Relaxed structures: amorphous La60Hf40 oxynitride with 39% N

A learned potential made each cell by melting and quenching, and DFT then relaxed it at 0 K.

A cell of the glass, with its volume free (Hf16La24N22O35), relaxed in r2SCAN+rVV10:
97
Lattice="11.641 0 0 0 11.641 0 0 0 11.641" pbc="T T T"
N 10.086 3.301 0.148
N 7.705 5.586 0.263
N 4.693 2.593 0.547
N 2.773 5.501 0.473
Hf 8.652 7.667 0.53
N 10.218 9.029 0.615
O 2.758 11.162 0.606
La 0.53 4.751 0.728
O 7.25 9.206 0.983
Hf 4.247 4.495 1.332
La 3.288 7.828 1.316
Hf 4.602 11.143 1.49
O 10.789 0.737 1.687
La 8.697 10.931 1.848
N 6.421 0.63 1.918
La 1.64 1.264 1.911
N 5.222 6.18 2.042
Hf 9.934 2.718 2.177
Hf 11.483 8.596 2.166
Hf 7.408 5.357 2.295
O 0.088 6.627 2.364
O 8.372 7.198 2.527
O 1.682 9.179 2.485
N 4.601 9.469 2.53
O 6.458 3.608 2.574
Hf 5.174 2.056 2.674
N 0.12 3.305 2.725
N 3.699 0.608 2.998
O 3.655 3.848 3.129
N 9.029 4.321 3.108
La 6.384 8.273 3.444
O 10.618 9.808 3.465
O 8.941 1.495 3.704
O 7.861 10.078 3.898
La 10.904 5.277 4.143
Hf 4.538 5.61 4.156
La 3.022 10.064 4.271
La 10.943 0.362 4.401
N 6.517 5.645 4.465
O 5.571 2.063 4.719
La 7.626 3.265 4.744
N 3.97 7.459 4.773
O 1.549 0.198 4.891
La 6.708 11.628 4.994
La 9.527 8.837 5.393
La 3.169 2.295 5.56
O 11.252 7.297 5.577
O 3.78 4.617 5.811
O 9.137 5.635 5.841
N 7.132 8.218 6.105
O 4.894 10.853 6.143
Hf 7.271 6.143 6.233
La 1.807 6.859 6.183
N 10.352 10.925 6.315
O 0.128 4.823 6.444
O 2.34 9.164 6.709
La 4.705 8.461 6.929
O 7.59 1.294 6.979
O 6.787 4.113 6.98
O 1.386 1.877 7.051
La 1.183 11.183 7.303
Hf 10.392 6.204 7.436
O 4.279 2.678 7.66
Hf 4.814 4.717 7.651
O 3.493 6.44 7.745
N 9.56 8.061 7.903
N 6.205 6.498 8.09
Hf 8.036 2.941 8.243
La 0.047 3.302 8.161
La 9.169 11.302 8.167
La 5.394 0.585 8.283
Hf 7.597 8.171 8.303
O 0.455 6.787 8.42
N 9.389 4.684 8.649
O 9.794 1.829 8.698
O 6.82 10.056 8.682
O 3.121 0.18 8.759
O 11.373 10.832 9.314
O 4.324 4.657 9.589
N 6.81 2.403 9.665
O 1.402 4.141 9.78
La 2.351 6.249 9.771
La 11.063 8.484 9.987
La 3.203 2.559 10.152
N 7.704 7.965 10.33
La 2.91 10.161 10.324
La 5.868 6.264 10.539
Hf 9.209 4.798 10.763
N 4.694 8.469 10.772
Hf 6.377 9.591 10.792
O 1.569 8.248 10.917
N 5.368 11.471 10.858
La 10.723 1.059 10.955
O 10.362 6.321 11.231
O 8.388 0.361 11.35
O 1.273 1.94 11.43
Hf 6.548 1.356 11.479

A cell of the glass, with its volume free (Hf16La25N23O35), relaxed in r2SCAN+rVV10:
99
Lattice="11.7863 0 0 0 11.7863 0 0 0 11.7863" pbc="T T T"
La 2.208 3.065 0.084
O 4.251 7.121 0.18
Hf 2.082 7.221 0.479
O 11.782 7.646 0.513
O 11.76 2.829 0.736
La 7.858 0.456 0.786
Hf 5.874 5.955 0.806
La 5.386 9.484 0.788
Hf 11.137 9.875 0.878
O 10.355 11.736 1.148
N 5.589 0.068 1.187
La 9.186 7.285 1.231
N 2.79 0.886 1.317
N 9.359 4.72 1.481
N 6.858 7.548 1.597
La 11.767 5.057 1.777
O 1.155 9.841 1.754
O 2.879 3.733 2.33
La 4.974 2.303 2.443
O 1.971 6.736 2.434
N 7.354 2.193 2.535
N 5.895 4.965 2.549
N 10.137 9.019 2.58
O 3.937 9.784 2.607
La 10.819 1.81 2.664
Hf 2.435 11.299 2.788
Hf 7.987 4.191 2.877
O 7.634 11.258 3.325
N 0.789 0.697 3.609
Hf 6.708 7.062 3.65
La 0.549 8.17 3.625
O 0.176 3.732 3.668
La 3.622 5.506 3.795
O 11.015 6.29 4.043
Hf 9.056 9.944 4.018
La 5.49 10.616 4.115
N 3.82 0.554 4.197
N 8.07 5.753 4.243
Hf 8.072 1.323 4.288
La 2.17 2.49 4.31
O 9.108 3.084 4.33
O 9.849 0.206 4.429
O 1.536 10.039 4.575
O 4.987 7.201 4.728
N 7.591 8.644 4.677
Hf 11.712 11.275 5.053
Hf 0.014 4.863 5.326
O 1.655 6.013 5.386
N 4.026 3.769 5.471
N 10.487 9.511 5.568
La 9.351 7.218 5.802
N 7.008 1.703 5.907
La 7.73 4.147 6.187
O 1.054 3.365 6.294
O 5.162 10.247 6.381
La 4.742 1.701 6.498
O 10.159 4.961 6.558
La 2.622 10.058 6.637
La 5.722 7.947 6.777
O 7.449 6.437 6.973
N 0.427 11.501 6.953
La 2.822 5.021 7.353
Hf 10.824 9.871 7.642
La 1.419 1.715 8.038
O 3.213 11.774 7.988
O 3.87 8.789 8.244
O 0.761 8.992 8.175
O 3.401 3.126 8.446
O 0.454 5.348 8.371
N 8.302 3.837 8.464
Hf 10.428 4.263 8.521
N 9.628 8.284 8.492
O 5.908 1.479 8.745
O 9.567 11.066 8.732
La 8.278 1.393 8.761
O 10.99 2.385 8.84
N 4.794 6 8.801
La 5.411 10.873 8.848
La 7.796 6.369 9.222
La 5.451 3.614 9.636
N 6.508 8.531 9.611
La 11.696 7.167 9.672
Hf 4.432 7.666 9.8
Hf 8.481 9.581 9.794
La 1.964 10.354 9.901
N 9.99 5.394 10.239
O 1.623 1.159 10.328
O 7.392 11.244 10.281
O 2.295 7.979 10.393
N 4.135 10.476 10.816
O 11.669 10.462 10.802
La 11.096 1.056 10.881
N 8.826 2.045 11.066
N 7.003 5.016 11.21
Hf 8.832 4.067 11.359
O 4.554 2.618 11.559
O 9.286 9.14 11.551
Hf 4.167 0.571 11.712
O 1.591 5.437 11.733

A cell of the glass, with its volume free (Hf17La25N23O37), relaxed in r2SCAN+rVV10:
102
Lattice="11.9683 0 0 0 11.9683 0 0 0 11.9683" pbc="T T T"
Hf 1.226 11.817 0.381
N 7.504 3.812 0.478
N 9.441 7.021 0.473
La 6.916 8.226 0.724
O 4.661 9.173 0.749
Hf 3.149 2.211 0.768
O 10.402 3.112 0.846
N 2.937 5.741 0.815
La 2.418 8.1 0.876
La 5.349 4.822 1.099
N 1.411 3.221 1.191
La 9.54 11.168 1.399
N 7.713 1.275 1.759
La 5.151 11.243 1.772
N 2.801 0.469 1.874
O 11.763 11.634 1.852
Hf 8.62 3.09 1.989
O 7.211 10.054 2.253
Hf 11.843 3.112 2.544
Hf 2.328 4.771 2.452
O 6.311 6.571 2.45
O 0.936 8.403 2.465
N 3.818 3.229 2.7
La 10.829 7.148 2.658
O 10.098 9.627 2.928
N 0.269 5.017 3.099
O 10.085 2.508 3.487
Hf 3.146 1.465 3.734
N 7.755 3.884 3.744
La 0.205 10.202 3.714
Hf 7.438 5.911 3.904
O 8.866 7.212 3.905
O 1.032 2.172 3.972
O 3.171 5.842 3.976
N 4.928 0.545 4.092
La 7.198 1.139 4.146
La 7.805 9.33 4.468
O 11.651 7.902 4.832
O 8.54 11.392 4.905
La 4.64 4.445 4.967
Hf 9.333 3.386 5.257
La 1.351 6.415 5.385
O 2.199 0.337 5.567
O 3.175 2.82 5.606
N 6.329 6.26 5.579
O 5.679 9.814 5.776
O 11.466 10.598 5.939
Hf 1.166 2.227 5.984
N 8.194 2.056 6.179
O 11.071 2.435 6.266
La 4.763 11.833 6.376
O 1.093 4.209 6.54
N 9.188 5.011 6.481
La 9.866 0.216 6.633
O 3.515 5.756 6.744
La 4.613 8.009 6.715
O 2.241 8.569 6.659
O 8.455 8.207 6.766
La 10.762 8.42 6.863
Hf 7.683 6.289 7.085
La 1.523 10.748 7.278
O 0.094 6.611 7.496
Hf 2.791 4.158 7.777
La 11.041 4.545 8.001
O 6.014 0.882 8.118
O 2.001 2.122 8.052
La 7.371 2.917 8.239
O 6.425 7.641 8.246
O 11.816 0.179 8.313
O 4.686 3.588 8.254
O 3.575 11.227 8.398
N 9.183 10.547 8.551
O 7.025 5.165 8.67
Hf 8.11 8.679 8.864
O 0.022 9.402 8.88
La 1.611 7.534 9.011
O 3.846 8.047 9.25
N 2.406 5.224 9.407
N 9.468 7.307 9.406
O 9.264 3.717 9.548
La 4.914 5.921 9.534
La 4.169 1.649 9.575
Hf 0.746 1.518 9.66
Hf 10.854 10.846 9.703
La 7.155 11.545 9.69
N 11.753 3.206 9.97
N 8.151 1.459 10.509
O 7.098 9.277 10.504
La 4.029 10.117 10.491
Hf 10.076 2.345 10.939
La 8.315 5.43 10.865
N 11.296 0.562 10.989
N 2.243 1.249 11.04
Hf 10.537 7.901 11.074
O 0.445 7.126 11.185
La 1.109 4.785 11.337
O 6.165 6.313 11.414
O 10.176 9.859 11.385
N 5.569 0.09 11.455
N 1.923 10.132 11.538
N 4.806 2.89 11.596
Hf 6.709 1.875 11.945

A cell of the glass, with its volume free (Hf16La24N22O35), relaxed in r2SCAN+rVV10:
97
Lattice="11.7098 0 0 0 11.7098 0 0 0 11.7098" pbc="T T T"
N 1.554 0.244 0.037
O 10.698 10.385 0.198
La 11.249 8.008 0.315
Hf 2.74 10.193 0.304
La 9.035 2.429 0.589
Hf 8.442 6.283 0.611
La 5.488 0.691 0.722
O 2.471 3.881 0.758
O 7.689 4.32 0.779
La 3.151 6.339 0.788
Hf 8.859 10.393 1.049
La 0.256 4.324 1.101
N 8.583 8.396 1.113
N 1.965 8.456 1.099
O 10.391 5.984 1.27
O 11.169 2.14 1.581
O 5.123 7.789 1.649
O 7.326 1.569 1.948
O 4.915 5.024 1.9
N 3.805 10.834 2.003
La 0.322 0.181 2.076
O 6.777 10.073 2.261
O 1.308 6.04 2.656
O 11.242 8.364 2.698
O 9.521 3.904 2.801
N 7.585 6.307 2.789
N 9.523 11.08 2.858
Hf 4.918 9.41 2.969
O 4.755 1.807 3.076
Hf 1.469 8.141 3.076
La 3.368 3.536 3.199
La 7.267 3.7 3.214
Hf 7.936 8.278 3.155
Hf 5.568 6.41 3.325
O 1.615 1.818 3.535
La 10.47 6.139 3.574
O 3.547 7.949 3.775
O 1.377 10.153 3.782
La 7.222 0.197 3.876
La 3.214 0.167 4.133
La 10.801 2.629 4.187
O 6.227 8.182 4.229
O 9.267 8.078 4.623
La 10.725 10.062 4.616
O 5.157 10.627 4.616
N 5.43 4.86 4.676
N 8.354 2.157 5.11
N 11.018 4.673 5.291
O 0.714 7.661 5.273
O 8.367 10.839 5.741
N 11.07 0.655 5.752
O 2.9 3.507 5.814
La 2.891 8.572 5.949
Hf 9.185 0.843 6.401
Hf 4.501 4.553 6.471
O 2.537 11.018 6.502
La 1.172 5.033 6.589
La 10.265 7.151 6.683
La 1.442 1.294 6.881
La 7.881 3.929 7.138
La 6.777 9.636 7.106
N 3.461 6.178 7.257
N 4.413 8.872 7.657
N 5.614 3.451 7.788
O 6.617 6.073 7.783
O 8.81 8.397 7.799
N 9.017 1.87 8.162
N 9.355 5.449 8.172
O 0.243 6.584 8.218
N 6.298 0.091 8.442
O 0.385 3.679 8.457
Hf 4.995 7.063 8.475
O 3.358 1.434 8.566
La 3.572 10.755 8.716
N 0.543 0.935 9.012
Hf 5.32 1.878 8.96
Hf 8.118 6.92 9.14
O 6.59 8.438 9.148
Hf 10.718 2.261 9.198
La 2.001 7.436 9.439
Hf 10.881 5.441 9.592
Hf 7.923 0.626 9.669
N 1.549 9.711 10.05
N 4.1 6.804 10.346
N 6.984 2.142 10.45
Hf 0.222 11.204 10.414
La 2.207 2.355 10.52
N 9.707 6.808 10.542
O 9.92 0.885 10.561
O 10.644 3.676 10.74
O 4.415 2.236 10.895
O 0.841 6.017 10.942
N 7.004 6.416 10.875
O 4.44 10.451 10.977
La 5.833 4.456 11.184
La 6.135 8.692 11.375
O 7.531 11.095 11.371

A cell of the glass, with its volume free (Hf16La25N23O35), relaxed in r2SCAN+rVV10:
99
Lattice="11.7663 0 0 0 11.7663 0 0 0 11.7663" pbc="T T T"
O 0.431 4.776 0.093
La 7.689 2.692 0.313
N 4.31 9 0.45
La 0.04 11.401 0.591
Hf 1.236 2.704 0.834
O 9.334 0.971 0.942
Hf 10.466 4.548 1.13
La 0.163 8.042 1.117
Hf 8.455 10.757 1.112
N 2.893 3.946 1.183
La 3.92 11.276 1.183
N 2.153 6.792 1.331
Hf 4.125 7.176 1.303
N 5.635 2.526 1.38
O 8.36 4.888 1.435
O 7.263 9.067 1.385
O 1.763 9.995 1.598
La 8.693 7.302 1.68
O 10.024 9.53 1.654
N 2.054 1.17 1.969
N 11.246 2.898 2
N 10.922 6.129 2.43
Hf 9.855 1.427 2.878
La 3.928 2.666 2.971
La 1.469 5.311 3.043
N 11.286 11.681 2.992
N 5.144 6.907 3.103
N 8.498 11.394 3.1
La 6.944 4.612 3.346
N 4.504 10.761 3.626
Hf 0.946 1.194 3.749
O 8.316 2.584 3.674
O 11.655 8.712 3.734
Hf 10.081 10.104 3.749
La 6.352 9.018 3.826
La 2.051 9.431 3.769
O 8.823 8.371 3.865
O 1.825 3.138 4.143
La 6.908 0.752 4.474
O 4.813 4.478 4.482
O 2.35 7.136 4.6
O 11.038 2.035 4.734
La 10.428 6.809 4.699
N 8.455 5.408 4.902
Hf 4.202 6.393 4.96
N 4.804 1.773 5.103
N 1.838 11.748 5.159
Hf 3.882 11.758 5.314
N 7.213 10.432 5.749
La 9.49 3.398 5.782
O 10.331 10.486 5.792
O 11.566 5.088 5.917
N 5.524 7.545 5.948
La 1.286 3.456 6.324
Hf 4.542 3.48 6.35
O 8.284 1.316 6.408
N 3.13 4.975 6.701
La 7.329 6.279 6.779
Hf 8.777 11.147 6.821
O 4.298 10.858 7.009
N 6.094 4.397 7.221
La 0.651 11.341 7.325
La 6.001 9.386 7.451
La 1.043 6.752 7.645
O 4.267 2.028 7.915
O 0.724 2.021 8.091
O 0.767 9.022 8.069
O 9.111 3.801 8.152
La 6.92 2.486 8.36
O 10.402 6.837 8.362
O 10.014 0.01 8.507
O 8.271 9.811 8.467
O 6.54 0.112 8.592
Hf 4.388 0.12 8.924
La 4.572 5.503 9.036
N 2.337 11.546 8.975
O 6.702 6.948 9.167
La 10.526 2.277 9.529
La 10.44 8.93 9.471
O 4.763 9.889 9.505
Hf 2.163 1.818 9.641
N 2.31 6.74 9.591
La 8.913 5.688 9.722
Hf 8.158 11.441 9.817
La 2.471 9.193 10.011
O 8.335 1.632 10.059
N 2.883 3.774 10.151
O 6.078 3.629 10.361
N 4.002 1.164 10.768
N 0.638 1.615 10.969
La 6.166 8.774 10.968
O 0.362 9.411 10.979
O 9.665 3.954 11.051
O 9.524 10.572 11.056
Hf 2.282 5.427 11.307
O 9.701 7.278 11.319
O 6.968 11.116 11.431
Hf 4.444 3.043 11.476
O 4.472 6.002 11.491

A cell of the glass, with its volume free (Hf17La25N23O37), relaxed in r2SCAN+rVV10:
102
Lattice="11.7657 0 0 0 11.7657 0 0 0 11.7657" pbc="T T T"
N 11.653 2.205 0.111
N 7.239 9.887 0.141
Hf 11.539 4.324 0.168
La 2.906 11.696 0.207
N 9.58 4.665 0.302
O 0.648 11.193 0.328
N 9.372 7.97 0.448
O 2.74 4.947 0.72
La 8.973 2.478 0.884
La 5.391 5.804 1.058
La 11.403 9.222 1.071
O 0.344 6.046 1.201
Hf 3.151 3.146 1.611
N 5.082 3.439 1.639
O 5.593 8.168 1.603
Hf 7.71 8.458 1.594
N 4.222 10.629 1.787
La 6.547 11.491 1.761
O 2.091 8.135 1.888
La 0.028 0.95 2.305
O 2.495 1.303 2.296
Hf 2.039 6.081 2.409
O 9.488 0.971 2.498
O 7.478 6.563 2.451
La 9.586 5.606 2.691
O 8.097 3.46 2.824
Hf 3.948 8.858 2.779
O 10.956 3.461 3.005
O 3.913 6.64 3.147
N 7.875 9.788 3.107
N 11.293 10.159 3.145
O 2.444 4.182 3.321
La 6.08 3.059 3.709
O 5.844 0.678 3.785
O 0.859 6.269 3.986
O 10.024 7.759 4.145
La 3.472 0.218 4.156
O 2.694 9.715 4.233
Hf 9.531 9.797 4.253
La 0.745 8.543 4.437
La 9.316 2.228 4.504
O 5.165 9.226 4.54
La 6.693 7.543 4.597
La 0.477 4.088 4.824
O 6.16 5.193 4.839
O 0.9 1.811 5.147
O 9.084 5.046 5.215
La 3.866 5.064 5.349
O 9.381 11.592 5.256
La 6.955 11.132 5.42
O 4.047 2.399 5.548
N 8.105 9.042 5.983
N 7.318 2.509 6.095
La 9.765 7.006 6.37
O 11.397 9.259 6.431
O 2.309 11.682 6.396
Hf 7.346 4.678 6.531
N 3.2 6.959 6.537
La 3.504 9.326 6.649
O 5.173 0.032 6.71
La 11.513 0.151 6.701
O 10.159 2.163 6.734
O 1.997 4.093 6.795
Hf 2.396 1.922 6.863
O 11.691 5.786 6.86
Hf 5.388 2.304 7.192
O 7.268 6.672 7.151
N 5.48 4.35 7.426
Hf 1.767 6.196 7.712
Hf 7.445 8.679 7.947
Hf 8.472 2.228 7.951
N 5.358 9.159 8.072
O 0.861 1.977 8.247
La 11.104 3.845 8.2
N 8.661 4.225 8.246
N 3.747 2.044 8.434
Hf 11.485 9.038 8.439
Hf 5.612 11.25 8.612
N 6.691 1.398 8.828
La 5.167 6.236 8.839
N 9.572 8.204 8.803
N 1.345 7.872 8.855
N 0.056 10.948 8.898
N 7.535 10.48 9.046
O 2.948 5.436 9.203
N 9.595 1.464 9.581
La 2.215 3.217 9.808
O 7.082 7.697 9.95
N 0.319 4.905 10.092
Hf 8.13 0.232 10.287
La 8.608 5.786 10.252
O 4.573 11.245 10.312
Hf 11.215 0.363 10.468
La 5.568 2.669 10.64
Hf 8.779 9.124 10.616
O 6.331 4.891 10.731
La 1.896 6.782 10.91
La 5.305 9.058 10.99
O 4.218 7.023 11.076
N 9.762 10.891 11.127
O 3.373 2.206 11.542
O 7.087 1.266 11.744
